Relaxed point defects in SnGe3O8 (Immm)

Each is one defect in a periodic cell, named by the atoms that it adds and removes. Nearby atoms may have rearranged, and its site needn't be the most stable one. Unless it was free, the lattice is the bulk crystal's, which may come from another functional.

Ga in place of one Ge atom (GaGe23O64Sn8, charge +1), loosely relaxed in r2SCAN:
96
Lattice="5.9144 6.3218 -6.4235 5.9144 6.3218 6.4235 5.9144 -6.3218 -6.4235" pbc="T T T"
O 10.403 1.826 -9.715
Sn 8.878 -3.137 -9.587
Ge 10.361 -0.022 -9.648
O 13.3 1.828 -9.548
O 8.849 -0.029 -8.426
O 11.28 3.67 -8.067
O 8.756 3.146 -7.625
O 10.254 1.306 -6.508
Ge 10.208 3.215 -6.473
O 13.404 5.037 -6.467
Sn 5.914 -6.321 -6.423
Ge 7.43 -3.146 -6.427
O 7.496 -1.266 -6.424
O 10.259 -1.249 -6.426
Sn 5.914 -0.019 -6.401
Ge 8.871 0.014 -6.436
Sn 11.831 0.024 -6.427
O 7.468 1.258 -6.39
Ge 7.363 3.166 -6.404
O 7.481 5.07 -6.418
O 10.199 5.1 -6.364
O 16.175 5.057 -6.439
Sn 11.819 6.317 -6.406
Ge 8.855 6.36 -6.369
Ge 13.488 3.172 -6.286
O 11.828 3.161 -5.519
O 5.905 -3.131 -5.31
O 5.914 3.174 -5.185
O 8.838 3.158 -5.232
O 5.857 -0.099 -4.365
O 8.893 0.015 -4.448
O 5.933 6.315 -4.403
O 8.876 6.313 -4.412
O 11.821 6.308 -4.404
O 14.767 6.264 -4.448
Ga 5.993 -3.335 -3.463
O 10.472 1.891 -3.284
O 13.222 1.899 -3.306
O 10.459 4.388 -3.266
O 13.188 4.393 -3.288
O 7.329 -1.899 -3.228
Ge 7.389 -0.045 -3.214
Ge 10.378 -0.011 -3.224
O 4.54 1.934 -3.204
O 7.291 1.873 -3.246
Sn 8.874 3.126 -3.222
Ge 5.936 3.17 -3.18
O 4.548 4.426 -3.183
O 7.317 4.412 -3.197
Ge 7.394 6.298 -3.194
Ge 10.37 6.308 -3.202
Ge 13.281 6.297 -3.218
O 10.447 8.211 -3.191
O 13.179 8.181 -3.227
Sn 14.763 9.384 -3.206
Sn 8.881 9.49 -3.191
Ge 11.825 9.475 -3.211
Ge 4.456 0.105 -3.134
Ge 11.83 3.138 -3.114
O 4.589 -1.986 -2.798
O 8.887 0.025 -1.997
O 11.844 0.028 -2.024
O 2.951 0.056 -1.966
O 5.929 0.058 -1.99
O 5.916 6.319 -2.013
O 8.899 6.268 -1.976
O 11.83 6.278 -2.008
O 11.843 3.14 -1.25
O 8.865 3.138 -1.201
O 2.964 3.166 -1.179
O 5.927 3.163 -1.204
O 8.895 9.479 -1.159
O 11.826 9.474 -1.219
Ge 8.876 0.003 -0.009
O 1.562 1.288 0.025
O 4.344 1.288 0.015
O 7.492 1.264 0.038
O 10.256 1.269 0.005
Ge 4.435 3.175 0.028
Ge 7.41 3.166 0.016
Ge 10.327 3.152 -0.038
O 10.264 5.037 -0.032
O 7.493 5.068 0.005
Ge 8.892 6.299 -0.026
O 7.514 7.609 -0.001
O 10.263 7.579 0.028
Ge 10.386 9.482 0.003
O 2.964 3.167 1.207
O 5.924 3.177 1.236
O 8.9 3.207 1.21
O 8.972 9.498 1.257
O 8.927 6.237 2.034
O 5.932 6.294 2.007
O 4.544 4.426 3.236
O 7.319 4.4 3.227
Ge 7.392 6.297 3.213

Ga in place of one Ge atom (GaGe62O168Sn21, charge -1), loosely relaxed in r2SCAN:
252
Lattice="-5.9144 0 -12.8471 0 12.6437 6.4235 14.7861 -3.1609 -3.2118" pbc="T T T"
Ge 10.336 -3.153 -12.852
Sn 5.908 0 -12.851
Ge 8.86 0.001 -12.896
O 1.574 -1.269 -12.847
O 4.336 -1.268 -12.845
O 7.473 -1.272 -12.822
Ge -2.961 -0.007 -12.849
Sn 0.001 -0.004 -12.847
Ge 2.955 -0.001 -12.846
O 1.576 1.262 -12.846
O 4.336 1.266 -12.844
O 7.472 1.274 -12.821
O 0.014 3.161 -11.624
O 2.959 3.163 -11.646
O 5.909 3.168 -11.621
O 8.87 3.167 -11.65
O 2.958 -0.002 -10.854
O 8.868 0 -10.863
O 8.868 6.31 -10.858
O -2.95 -0.013 -10.845
O 0.005 -0.005 -10.828
O 5.909 0 -10.832
O 5.913 6.32 -10.831
Ge 10.363 0.001 -9.651
Sn -2.954 3.161 -9.651
O 7.295 -1.896 -9.635
O 10.444 -1.897 -9.637
Ge -1.462 0.002 -9.632
Ge 1.465 -0.002 -9.633
Ge 4.451 -0.001 -9.635
Ge 7.38 0 -9.646
O -4.535 1.897 -9.636
O -1.373 1.891 -9.609
O 1.387 1.893 -9.629
O 4.53 1.895 -9.632
O 7.295 1.897 -9.634
O 10.443 1.896 -9.637
Ge 0.001 3.161 -9.634
Sn 2.956 3.159 -9.627
Ge 5.912 3.162 -9.633
Sn 8.869 3.16 -9.637
O -4.535 4.427 -9.635
O -1.372 4.431 -9.608
O 1.388 4.428 -9.628
O 4.528 4.426 -9.63
O 7.295 4.426 -9.632
Ge -4.451 6.317 -9.638
Ge -1.462 6.32 -9.631
Ge 1.465 6.322 -9.632
Ge 4.451 6.321 -9.634
Ge 7.38 6.324 -9.636
O 4.53 8.215 -9.636
O 7.303 8.214 -9.636
O -2.958 -0.003 -8.411
O 0.005 -0.007 -8.436
O 2.959 0 -8.413
O 5.917 0 -8.443
O 8.87 0.001 -8.421
O -2.958 6.325 -8.409
O 0.005 6.33 -8.435
O 2.959 6.323 -8.412
O 5.914 6.321 -8.44
O 8.868 6.312 -8.414
O -2.955 3.16 -7.626
O 0.005 3.161 -7.637
O 2.956 3.161 -7.61
O 5.913 3.161 -7.643
O 8.87 3.163 -7.62
O -2.954 9.469 -7.62
O 0.003 9.48 -7.644
O 2.957 9.48 -7.619
O 5.911 9.476 -7.641
O 8.865 9.477 -7.615
O 4.345 -1.262 -6.427
O 7.49 -1.265 -6.428
O 10.252 -1.267 -6.429
Ge -2.958 -0.001 -6.428
Sn 0 0.001 -6.422
Ge 2.958 0.001 -6.42
Sn 5.917 0.001 -6.428
Ge 8.873 0.001 -6.431
Sn 11.823 0.001 -6.429
O -1.576 1.263 -6.424
O 1.575 1.264 -6.422
O 4.343 1.266 -6.425
O 7.489 1.266 -6.427
O 10.252 1.268 -6.428
Ge -1.493 3.16 -6.423
Ge 1.49 3.16 -6.407
Ge 4.419 3.161 -6.415
Ge 7.407 3.163 -6.424
Ge 10.335 3.164 -6.425
O -1.576 5.057 -6.423
O 1.576 5.057 -6.422
O 4.341 5.057 -6.424
O 7.488 5.058 -6.423
O 10.255 5.06 -6.423
Ge -2.959 6.321 -6.426
Sn 0 6.318 -6.421
Ge 2.957 6.321 -6.419
Sn 5.915 6.322 -6.424
Ge 8.872 6.324 -6.427
O -4.344 7.585 -6.422
O -1.571 7.584 -6.423
O 1.573 7.586 -6.424
O 4.341 7.585 -6.424
O 7.487 7.586 -6.423
O 10.253 7.588 -6.423
Ge -4.421 9.478 -6.424
Ge -1.492 9.479 -6.423
Ge 1.493 9.48 -6.423
Ge 4.42 9.481 -6.423
Ge 7.406 9.484 -6.421
O -4.344 11.35 -6.425
O -1.571 11.367 -6.424
O -2.965 3.161 -5.236
O -0.005 3.161 -5.198
O 2.958 3.161 -5.218
O 5.919 3.161 -5.205
O 8.871 3.163 -5.229
O 11.825 3.168 -5.207
O -2.955 9.471 -5.227
O 0.002 9.48 -5.202
O 2.957 9.48 -5.227
O 5.91 9.477 -5.2
O 8.872 9.478 -5.227
O 0 -0.006 -4.409
O 2.958 -0.003 -4.438
O 5.92 -0.007 -4.413
O 8.868 -0.001 -4.437
O 11.813 0 -4.411
O -2.963 6.328 -4.436
O 0 6.327 -4.409
O 2.958 6.324 -4.437
O 5.919 6.328 -4.41
O 8.872 6.324 -4.434
O 11.828 6.323 -4.408
O 10.444 -1.899 -3.213
O 13.201 -1.907 -3.213
Ge -1.466 0 -3.216
Ge 1.464 0.005 -3.21
Ge 4.453 0.002 -3.216
Ge 7.379 0 -3.213
Ge 10.362 0.001 -3.215
Ge 13.293 0.001 -3.215
O -1.399 1.888 -3.239
O 1.38 1.895 -3.213
O 4.543 1.891 -3.238
O 7.303 1.895 -3.215
O 10.443 1.9 -3.213
O 13.2 1.908 -3.212
Ge -0.012 3.16 -3.168
Sn 2.961 3.16 -3.193
Ge 5.916 3.161 -3.204
Sn 8.873 3.163 -3.211
Ge 11.831 3.167 -3.212
O -1.399 4.434 -3.239
O 1.38 4.426 -3.212
O 4.542 4.43 -3.237
O 7.302 4.429 -3.214
O 10.444 4.431 -3.212
Ge -1.467 6.321 -3.216
Ge 1.463 6.315 -3.208
Ge 4.452 6.319 -3.214
Ge 7.379 6.323 -3.212
Ge 10.365 6.325 -3.213
O -1.386 8.219 -3.213
O 1.382 8.217 -3.212
O 4.533 8.218 -3.214
O 7.299 8.219 -3.211
O 10.442 8.218 -3.211
Sn -2.958 9.487 -3.213
Ge 0 9.481 -3.209
Sn 2.957 9.479 -3.21
Ge 5.914 9.482 -3.213
Sn 8.871 9.485 -3.214
O -1.382 10.747 -3.21
O 1.386 10.745 -3.212
O 4.53 10.747 -3.212
O -0.006 -0.006 -2.022
O 2.965 -0.014 -2.004
O 5.919 -0.004 -2.02
O 8.869 -0.001 -1.992
O 11.813 0 -2.02
O -0.007 6.328 -2.021
O 2.964 6.336 -2.002
O 5.919 6.327 -2.018
O 8.872 6.323 -1.992
O 11.827 6.324 -2.016
O -0.068 3.161 -1.249
O 3.023 3.161 -1.215
O 5.929 3.161 -1.219
O 8.873 3.163 -1.194
O 11.824 3.168 -1.217
O -0.002 9.493 -1.222
O 2.961 9.495 -1.196
O 5.916 9.486 -1.222
O 8.871 9.481 -1.198
O 11.823 9.475 -1.225
Sn 0.008 0.005 -0.001
O 1.591 1.218 -0.002
O 4.349 1.248 0
Ga 1.495 3.161 -0.002
Ge 4.412 3.161 0.003
Ge 7.407 3.161 0.003
Ge 10.333 3.162 0.003
Ge 13.319 3.162 0.003
O 1.591 5.105 -0.001
O 4.348 5.074 0.001
O 7.49 5.06 0.001
O 10.253 5.059 0.002
O 13.399 5.058 0
Sn 0.007 6.317 0
Ge 2.953 6.33 0.001
Sn 5.915 6.325 0.001
Ge 8.869 6.322 0
Sn 11.827 6.323 0
O -1.569 7.592 0.001
O 1.57 7.616 0.001
O 4.343 7.598 0.001
O 7.488 7.59 0
O 10.252 7.586 0
O 13.399 7.586 0
Ge -1.492 9.482 0
Ge 1.493 9.488 0.001
Ge 4.422 9.486 0
Ge 7.408 9.483 -0.002
Ge 10.335 9.482 -0.002
O -1.574 11.378 0
O 1.574 11.381 -0.002
O -0.068 3.162 1.244
O 3.021 3.161 1.217
O -0.003 9.495 1.222
O 2.961 9.497 1.197
O 5.918 9.486 1.22
O 8.871 9.483 1.194
O 11.824 9.476 1.217
O -0.007 6.328 2.021
O 2.964 6.336 2.003
O 5.919 6.326 2.02
O 8.873 6.323 1.993
O 1.383 8.219 3.211
O 4.535 8.219 3.213
O 7.301 8.219 3.212
Ge 0 9.483 3.211
Sn 2.958 9.483 3.212
Ge 5.916 9.483 3.212
Sn 8.874 9.482 3.211
Ge 11.831 9.479 3.211
O 1.383 10.747 3.213
O 4.535 10.747 3.209
O 7.301 10.746 3.211
